Relaxed surfaces of RbTaNb2O8 (Cmmm)

Miller indices refer to the conventional cell with roughly a = 17.7 Å, b = 17.2 Å, c = 3.9 Å. A slab's termination, or an adsorbate's site, needn't be the most stable one. Unless it was free, the lattice is the bulk crystal's, which may come from another functional.

A (021) slab (24 Nb, 96 O, 12 Rb and 12 Ta atoms), relaxed in r2SCAN+rVV10 with the first 52 atoms held:
144
Lattice="13.2802 0 0 0.8814 13.251 0 0 0 26.6017" pbc="T T F"
O 9.382 0.731 11.517
O 5.367 5.022 11.517
O 1.352 9.312 11.517
O 12.448 11.647 11.517
O 4.032 0.09 11.738
O 0.357 4.017 11.738
O 9.509 8.898 11.879
Nb 11.074 7.712 12.025
Nb 8.43 10.538 12.025
O 8.942 3.911 12.329
O 4.496 8.662 12.329
O 13.048 7.018 12.449
O 7.868 12.553 12.449
Nb 5.659 0.946 12.516
Nb 1.32 5.584 12.516
O 4.796 2.6 12.735
O 2.912 4.613 12.735
O 12.404 1.868 12.826
Rb 7.459 6.979 12.774
O 12.104 9.226 12.808
O 10.009 11.465 12.808
O 2.687 12.253 12.826
Ta 8.785 0.224 13.301
O 7.406 1.697 13.301
Ta 4.796 4.487 13.301
Rb 11.436 4.487 13.301
O 2.185 7.277 13.301
Ta 0.807 8.75 13.301
Rb 5.236 11.113 13.301
Ta 11.876 11.113 13.301
Rb 2.132 1.995 13.828
O 10.468 7.107 13.776
O 7.786 9.973 13.776
O 13.744 10.76 13.793
O 11.649 13 13.793
O 6.679 4.361 13.866
O 4.795 6.375 13.866
Nb 8.272 3.391 14.086
Nb 3.932 8.028 14.086
O 9.824 1.957 14.153
O 2.605 9.672 14.153
O 5.095 0.312 14.272
O 0.65 5.063 14.272
Nb 11.797 1.262 14.577
Nb 2.043 11.687 14.577
O 0.082 0.077 14.723
O 9.234 4.957 14.863
O 5.559 8.885 14.863
O 4.224 3.953 15.084
O 13.49 8.243 15.084
O 11.305 10.578 15.084
O 9.12 12.913 15.084
O 11.895 8.278 7.29
O 9.049 11.32 7.29
Rb 12.574 5.072 7.535
Rb 5.895 12.21 7.535
O 6.13 1.408 7.647
O 1.812 6.023 7.647
O 10.179 5.188 8.719
Nb 12.533 9.011 8.726
O 5.852 9.812 8.719
O 13.908 10.638 8.708
Nb 9.823 11.907 8.726
O 11.538 13.171 8.708
Rb 8.774 8.21 8.831
O 8.375 0.522 9.041
O 6.172 3.857 8.981
O 4.258 5.903 8.981
O 1.077 8.322 9.041
O 11.543 10.801 9.013
Nb 6.916 2.051 9.068
Nb 2.506 6.764 9.068
O 2.959 0.046 9.171
O 0.242 2.95 9.171
Rb 3.137 2.935 9.152
O 8.804 2.862 9.433
O 3.44 8.595 9.433
Ta 12.943 12.111 9.808
Ta 5.919 5.538 9.876
Ta 10.073 1.424 9.959
Ta 2.09 9.956 9.959
O 7.873 5.575 10.113
O 6.085 7.485 10.113
O 11.631 8.256 10.145
O 9.01 11.057 10.145
O 12.054 0.751 10.314
Nb 9.563 4.668 10.274
Nb 5.292 9.232 10.274
O 1.549 11.977 10.314
O 11.019 3.039 10.495
O 3.764 10.793 10.495
O 6.133 1.386 10.586
O 1.79 6.028 10.586
Nb 13.153 2.446 10.832
Nb 3.313 12.962 10.832
O 1.458 1.364 11.117
O 10.503 6.068 11.252
O 6.752 10.077 11.252
O 12.348 2.871 15.434
O 3.684 12.13 15.434
O 8.354 7.816 15.48
Nb 9.763 6.485 15.775
Nb 7.119 9.311 15.775
O 8 2.826 16.002
O 3.35 7.795 16.002
O 11.812 5.899 16.088
O 6.67 11.394 16.088
Nb 13.348 4.269 16.277
Nb 5.145 13.036 16.277
O 11.099 0.581 16.399
O 3.657 1.533 16.359
O 1.773 3.547 16.359
O 1.317 11.036 16.399
Rb 6.337 5.929 16.572
Ta 12.865 7.458 16.593
Ta 8.296 12.342 16.593
O 10.936 8.149 16.739
Ta 10.674 9.988 16.693
O 8.857 10.372 16.739
O 6.27 0.508 17.13
Ta 3.627 3.394 17.08
O 0.923 6.223 17.13
O 9.23 5.99 17.379
O 6.59 8.813 17.379
Nb 7.023 2.325 17.493
Nb 2.786 6.853 17.493
O 5.588 3.441 17.557
O 3.804 5.347 17.557
O 12.808 3.966 17.919
O 13.285 8.784 17.854
O 4.807 12.517 17.919
O 9.647 12.672 17.854
O 11.597 10.851 17.999
Nb 13.927 10.71 18.076
Nb 11.61 13.186 18.076
Rb 1.201 1.124 18.456
O 13.336 12.479 18.614
O 3.107 2.907 18.697
O 7.965 2.564 18.93
O 3.087 7.777 18.93
Rb 10.305 3.999 19.074
Rb 4.674 10.017 19.074
O 10.66 1.266 19.177
O 1.971 10.552 19.177

A (010) slab (16 Nb, 64 O, 8 Rb and 8 Ta atoms), relaxed in r2SCAN+rVV10 with the first 56 atoms held:
96
Lattice="3.8953 0 0 0 17.7608 0 0 0 34.0472" pbc="T T F"
Ta 0 0 12.487
O 1.948 0 12.487
Rb 1.948 3.129 12.487
O 0 5.34 12.487
Ta 0 8.88 12.487
O 1.948 8.88 12.487
O 0 12.42 12.487
Rb 1.948 14.632 12.487
O 0 1.408 13.866
O 0 16.353 13.866
O 0 7.654 14.02
O 0 10.107 14.02
O 1.948 5.623 14.449
Nb 0 5.704 14.422
Nb 0 12.057 14.422
O 1.948 12.138 14.449
O 0 3.89 15.176
O 0 13.871 15.176
Nb 0 1.954 15.662
O 1.948 2.022 15.74
Ta 0 8.88 15.722
O 1.948 8.88 15.685
O 1.948 15.739 15.74
Nb 0 15.807 15.662
O 0 0 16.308
O 0 6.759 16.277
O 0 11.002 16.277
Rb 1.948 4.44 17.024
Rb 1.948 13.321 17.024
O 0 8.88 17.739
O 0 2.122 17.77
O 0 15.639 17.77
Ta 0 0 18.325
O 1.948 6.859 18.307
O 1.948 10.902 18.307
O 1.948 0 18.363
Nb 0 6.927 18.385
Nb 0 10.834 18.385
O 0 4.991 18.871
O 0 12.77 18.871
Nb 0 3.177 19.625
O 1.948 3.258 19.598
O 1.948 14.503 19.598
Nb 0 14.584 19.625
O 0 1.226 20.027
O 0 16.535 20.027
O 0 7.472 20.182
O 0 10.288 20.182
Ta 0 0 21.56
O 1.948 0 21.56
O 0 3.54 21.56
Rb 1.948 5.752 21.56
Ta 0 8.88 21.56
O 1.948 8.88 21.56
Rb 1.948 12.009 21.56
O 0 14.221 21.56
Rb 1.948 5.149 7.704
O 0 0.119 8.696
O 1.948 2.148 8.848
O 0 6.876 8.775
O 0 10.854 8.821
O 1.948 15.843 8.842
O 1.948 8.858 9.037
Nb 0 1.861 9.29
Nb 0 15.827 9.298
Ta 0 8.87 9.373
O 0 3.994 9.516
O 0 14.007 9.68
Nb 0 12.032 10.339
O 1.948 12.252 10.425
O 1.948 5.605 10.525
Nb 0 5.685 10.465
O 0 7.666 10.98
O 0 10.115 11.001
O 0 1.491 11.09
O 0 16.374 11.052
O 0 1.235 23.046
O 0 7.493 22.995
O 0 10.371 22.957
O 0 16.546 23.067
O 1.948 14.485 23.522
O 1.948 3.372 23.622
Nb 0 14.566 23.583
Nb 0 3.152 23.708
O 0 5.126 24.367
O 0 12.874 24.531
Nb 0 6.947 24.75
Ta 0 17.75 24.674
Nb 0 10.741 24.757
O 1.948 17.738 25.01
O 0 1.974 25.227
O 1.948 6.962 25.205
O 1.948 11.028 25.199
O 0 15.757 25.272
O 0 8.999 25.352
Rb 1.948 14.029 26.344

A (021) slab (24 Nb, 96 O, 12 Rb and 12 Ta atoms), relaxed in r2SCAN+rVV10 with the first 52 atoms held:
144
Lattice="13.2802 0 0 0.8814 13.251 0 0 0 26.2972" pbc="T T F"
O 6.238 1.381 11.213
O 1.792 6.132 11.213
Nb 12.94 2.331 11.517
Nb 3.185 12.757 11.517
O 1.225 1.146 11.663
O 10.377 6.026 11.804
O 6.702 9.954 11.804
O 9.382 0.731 12.025
O 5.367 5.022 12.025
O 1.352 9.312 12.025
O 12.448 11.647 12.025
O 4.032 0.09 12.246
O 0.357 4.017 12.246
O 9.509 8.898 12.386
Nb 11.074 7.712 12.532
Nb 8.43 10.538 12.532
O 8.942 3.911 12.837
O 4.496 8.662 12.837
Nb 5.659 0.946 13.024
Nb 1.32 5.584 13.024
O 13.048 7.018 12.956
O 7.868 12.553 12.956
O 4.796 2.6 13.243
O 2.912 4.613 13.243
O 12.404 1.868 13.333
Rb 7.459 6.979 13.282
O 12.104 9.226 13.316
O 10.009 11.465 13.316
O 2.687 12.253 13.333
Ta 8.785 0.224 13.808
O 7.406 1.697 13.808
Ta 4.796 4.487 13.808
Rb 11.436 4.487 13.808
O 2.185 7.277 13.808
Ta 0.807 8.75 13.808
Rb 5.236 11.113 13.808
Ta 11.876 11.113 13.808
Rb 2.132 1.995 14.335
O 10.468 7.107 14.283
O 7.786 9.973 14.283
O 13.744 10.76 14.301
O 11.649 13 14.301
O 6.679 4.361 14.374
O 4.795 6.375 14.374
Nb 8.272 3.391 14.593
Nb 3.932 8.028 14.593
O 9.824 1.957 14.661
O 2.605 9.672 14.661
O 5.095 0.312 14.78
O 0.65 5.063 14.78
Nb 11.797 1.262 15.084
Nb 2.043 11.687 15.084
O 12.622 2.639 6.752
O 3.471 12.419 6.752
Rb 11.932 5.255 7.385
Rb 6.035 11.557 7.385
O 11.426 8.131 7.702
O 8.871 10.861 7.702
O 1.316 1.232 8.07
Nb 12.731 1.725 8.219
Nb 2.566 12.589 8.219
O 6.447 6.032 8.376
O 13.622 12.746 8.492
O 10.771 1.832 8.64
O 2.542 10.625 8.64
Rb 8.458 7.914 8.808
O 7.569 0.288 8.901
O 0.79 7.533 8.901
Nb 12.307 8.706 9.097
Nb 9.503 11.702 9.097
O 11.314 10.587 9.246
O 5.892 3.387 9.283
O 10.073 4.963 9.278
O 3.77 5.654 9.283
O 5.621 9.722 9.278
O 13.231 2.938 9.64
O 3.81 13.007 9.64
Nb 6.981 1.945 9.689
Nb 2.404 6.836 9.689
O 13.572 10.157 9.701
O 11.036 12.868 9.701
Rb 2.991 2.798 9.863
Ta 5.874 5.496 9.946
Ta 12.747 11.927 10.102
O 8.605 2.706 10.181
O 3.271 8.406 10.181
Ta 10.211 1.488 10.413
Ta 2.163 10.089 10.413
O 11.531 8.017 10.584
O 8.764 10.974 10.584
O 7.696 5.326 10.672
O 5.825 7.325 10.672
O 12.028 0.707 10.758
O 1.504 11.954 10.758
Nb 9.439 4.659 10.895
Nb 5.275 9.109 10.895
O 11.009 3.047 11.219
O 3.771 10.783 11.219
O 0.133 0.124 15.145
O 9.295 4.758 15.498
O 5.364 8.959 15.498
O 13.416 8.276 15.619
O 9.148 12.837 15.619
O 4.302 4.026 15.718
O 11.46 10.723 15.744
O 12.496 3.035 15.818
O 3.858 12.267 15.818
O 8.008 7.493 15.916
Nb 9.635 6.489 16.236
Nb 7.114 9.183 16.236
O 7.716 2.746 16.517
O 11.794 5.961 16.542
O 3.252 7.517 16.517
O 6.731 11.373 16.542
Nb 13.318 4.396 16.739
Nb 5.27 12.997 16.739
O 11.385 0.91 16.803
O 10.65 8.211 16.806
O 8.9 10.082 16.806
O 1.663 11.3 16.803
O 3.759 1.589 17.049
O 1.835 3.646 17.049
Ta 12.581 7.638 17.082
Ta 8.456 12.046 17.082
Ta 3.719 3.48 17.32
Ta 10.82 10.125 17.313
O 6.581 0.261 17.848
O 0.697 6.549 17.848
O 9.303 6.029 17.903
O 6.633 8.882 17.903
Rb 0.535 0.5 18.039
Rb 10.263 3.183 18.02
Rb 3.857 10.029 18.02
Nb 6.881 2.192 18.052
Nb 2.644 6.72 18.052
O 12.33 9.261 18.177
O 10.059 11.688 18.177
O 5.384 3.285 18.392
O 12.772 4.046 18.37
O 3.635 5.154 18.392
O 4.884 12.475 18.37
Rb 6.57 6.148 18.536
O 7.998 2.473 19.349
O 2.998 7.816 19.349

A (021) slab (40 Nb, 160 O, 20 Rb and 20 Ta atoms), relaxed in r2SCAN+rVV10 with the first 88 atoms held:
240
Lattice="13.2802 0 0 0.8814 13.251 0 0 0 33.7362" pbc="T T F"
Rb 2.132 1.995 13.828
O 10.468 7.107 13.776
O 7.786 9.973 13.776
O 13.744 10.76 13.793
O 11.649 13 13.793
O 6.679 4.361 13.866
O 4.795 6.375 13.866
Nb 8.272 3.391 14.086
Nb 3.932 8.028 14.086
O 9.824 1.957 14.153
O 2.605 9.672 14.153
O 5.095 0.312 14.272
O 0.65 5.063 14.272
Nb 11.797 1.262 14.577
Nb 2.043 11.687 14.577
O 0.082 0.077 14.723
O 9.234 4.957 14.863
O 5.559 8.885 14.863
O 4.224 3.953 15.084
O 13.49 8.243 15.084
O 11.305 10.578 15.084
O 9.12 12.913 15.084
O 12.495 2.948 15.306
O 3.771 12.272 15.306
O 8.367 7.829 15.446
Nb 9.932 6.643 15.592
Nb 7.288 9.469 15.592
O 7.799 2.842 15.897
O 3.353 7.593 15.897
O 11.905 5.948 16.016
O 6.725 11.484 16.016
Nb 13.457 4.515 16.083
Nb 5.398 13.128 16.083
O 3.654 1.53 16.303
O 1.77 3.544 16.303
Rb 6.316 5.91 16.341
O 11.261 0.798 16.393
O 10.962 8.157 16.376
O 8.866 10.396 16.376
O 1.544 11.183 16.393
O 6.264 0.628 16.868
Ta 3.653 3.418 16.868
Rb 10.293 3.418 16.868
O 1.042 6.208 16.868
Ta 12.944 7.681 16.868
Rb 4.094 10.044 16.868
Ta 10.734 10.044 16.868
Ta 8.523 12.406 16.868
O 9.325 6.038 17.343
O 6.643 8.904 17.343
Rb 0.99 0.926 17.395
O 5.537 3.292 17.434
O 3.653 5.306 17.434
O 12.602 9.691 17.361
O 10.506 11.931 17.361
O 8.681 0.888 17.72
Nb 7.129 2.322 17.653
Nb 2.79 6.959 17.653
O 1.462 8.603 17.72
O 12.787 3.994 17.84
O 4.834 12.494 17.84
Nb 10.655 0.193 18.144
Nb 0.9 10.618 18.144
O 13.101 12.259 18.29
O 8.092 3.888 18.431
O 4.417 7.816 18.431
O 3.082 2.884 18.652
O 12.347 7.174 18.652
O 10.163 9.509 18.652
O 7.978 11.844 18.652
O 11.352 1.879 18.873
O 2.628 11.202 18.873
O 7.224 6.76 19.013
Nb 8.789 5.574 19.159
Nb 6.145 8.4 19.159
O 6.656 1.773 19.464
O 2.211 6.524 19.464
O 10.762 4.879 19.583
O 5.583 10.415 19.583
Nb 12.315 3.446 19.651
Nb 4.255 12.059 19.651
O 2.511 0.461 19.87
O 0.627 2.475 19.87
Rb 5.174 4.841 19.909
O 9.819 7.087 19.943
O 7.723 9.327 19.943
O 13.682 10.114 19.96
O 11 12.98 19.96
O 11.952 8.189 7.326
O 8.965 11.382 7.326
Rb 12.594 5.081 7.555
Rb 5.905 12.229 7.555
O 6.171 1.407 7.671
O 1.813 6.064 7.671
O 13.883 10.618 8.738
O 11.516 13.148 8.738
O 10.219 5.209 8.777
Nb 12.516 8.983 8.76
O 5.876 9.851 8.777
Nb 9.794 11.892 8.76
Rb 8.769 8.205 8.861
O 11.49 10.751 8.896
O 6.176 3.845 9.015
O 4.246 5.908 9.015
O 8.373 0.513 9.119
Nb 6.926 2.039 9.111
Nb 2.494 6.776 9.111
O 1.068 8.32 9.119
O 2.989 0.094 9.256
O 0.292 2.976 9.256
Rb 3.179 2.975 9.33
O 8.81 2.866 9.471
O 3.445 8.6 9.471
Ta 12.907 12.077 9.792
Ta 5.914 5.534 9.889
Ta 10.092 1.41 9.999
Ta 2.077 9.976 9.999
O 7.882 5.587 10.105
O 6.098 7.494 10.105
O 11.6 8.21 10.174
O 8.962 11.03 10.174
O 12.085 0.749 10.306
Nb 9.54 4.65 10.29
Nb 5.273 9.21 10.29
O 1.549 12.009 10.306
O 11.043 3.048 10.541
O 3.774 10.816 10.541
O 6.101 1.367 10.607
O 1.769 5.997 10.607
Nb 13.125 2.418 10.872
Nb 3.283 12.935 10.872
O 1.443 1.35 11.196
O 10.472 6.059 11.331
O 6.74 10.047 11.331
O 12.309 11.518 11.388
O 5.39 5.043 11.528
O 9.515 0.721 11.553
O 1.351 9.446 11.553
O 4.09 0.053 11.777
O 0.325 4.078 11.777
O 9.52 8.908 11.859
Nb 11.078 7.692 12.05
Nb 8.411 10.543 12.05
O 8.871 3.902 12.343
O 4.482 8.592 12.343
Nb 5.619 0.903 12.525
Nb 1.274 5.546 12.525
O 13.087 7.082 12.451
O 7.935 12.588 12.451
O 4.85 2.61 12.717
O 2.926 4.666 12.717
Rb 7.461 6.981 12.762
O 12.118 9.251 12.811
O 10.035 11.477 12.811
O 12.373 1.846 12.88
O 2.663 12.223 12.88
O 7.422 1.668 13.278
Rb 11.391 4.404 13.254
O 2.157 7.295 13.278
Rb 5.151 11.074 13.254
Ta 8.769 0.232 13.379
Ta 4.78 4.472 13.381
Ta 0.814 8.734 13.379
Ta 11.867 11.104 13.386
Ta 11.824 6.621 20.335
Ta 9.598 8.981 20.326
Ta 7.391 11.358 20.335
O 13.174 5.17 20.448
O 6.033 12.802 20.448
Ta 2.463 2.305 20.532
Rb 9.184 2.404 20.494
Rb 3.008 9.004 20.494
O 8.274 5.042 20.913
O 5.58 7.921 20.913
O 11.399 8.608 20.949
O 9.346 10.803 20.949
O 4.418 2.169 21.048
O 2.458 4.264 21.048
Rb 14.028 13.126 21.102
Nb 6.015 1.257 21.18
Nb 1.654 5.918 21.18
O 13.538 7.551 21.168
O 8.433 13.007 21.168
O 11.673 3.016 21.412
O 3.784 11.448 21.412
Nb 13.036 9.525 21.69
Nb 10.369 12.375 21.69
O 6.923 2.81 21.945
O 3.263 6.721 21.945
O 11.855 11.093 21.912
O 11.148 6.102 22.147
O 6.828 10.719 22.147
O 1.995 1.867 22.262
O 10.255 0.715 22.434
O 9.098 8.513 22.366
O 1.394 10.185 22.434
O 6.019 5.631 22.541
Nb 7.473 4.367 22.86
Nb 4.854 7.166 22.86
O 5.78 0.658 23.098
O 1.04 5.724 23.098
O 9.501 3.749 23.179
O 4.371 9.232 23.179
Nb 11.121 2.163 23.371
Nb 2.896 10.953 23.371
O 12.852 1.508 23.524
O 12.64 8.74 23.487
O 9.56 12.032 23.487
O 2.358 12.724 23.524
Ta 10.516 5.36 23.637
Ta 6.046 10.137 23.637
Rb 4.073 3.811 23.729
O 8.594 6.052 23.807
O 6.609 8.174 23.807
Ta 8.473 7.928 23.93
O 11.876 4.139 24.234
O 4.918 11.575 24.234
Ta 1.388 1.298 24.319
O 6.949 3.846 24.458
O 4.298 6.679 24.458
Nb 4.76 0.144 24.551
Nb 0.46 4.74 24.551
O 3.356 1.317 24.717
O 1.537 3.261 24.717
O 10.904 6.765 24.842
O 7.474 10.431 24.842
O 10.523 1.791 24.981
O 2.485 10.381 24.981
Nb 11.674 8.637 25.072
Nb 9.393 11.075 25.072
O 9.454 8.846 25.247
O 11.246 10.523 25.155
O 0.856 0.801 25.922
O 5.737 0.265 25.978
Rb 8.026 1.733 26.045
O 0.645 5.707 25.978
Rb 2.262 7.894 26.045
Rb 13.11 12.267 26.092
O 12.781 8.534 26.399
O 9.364 12.186 26.399
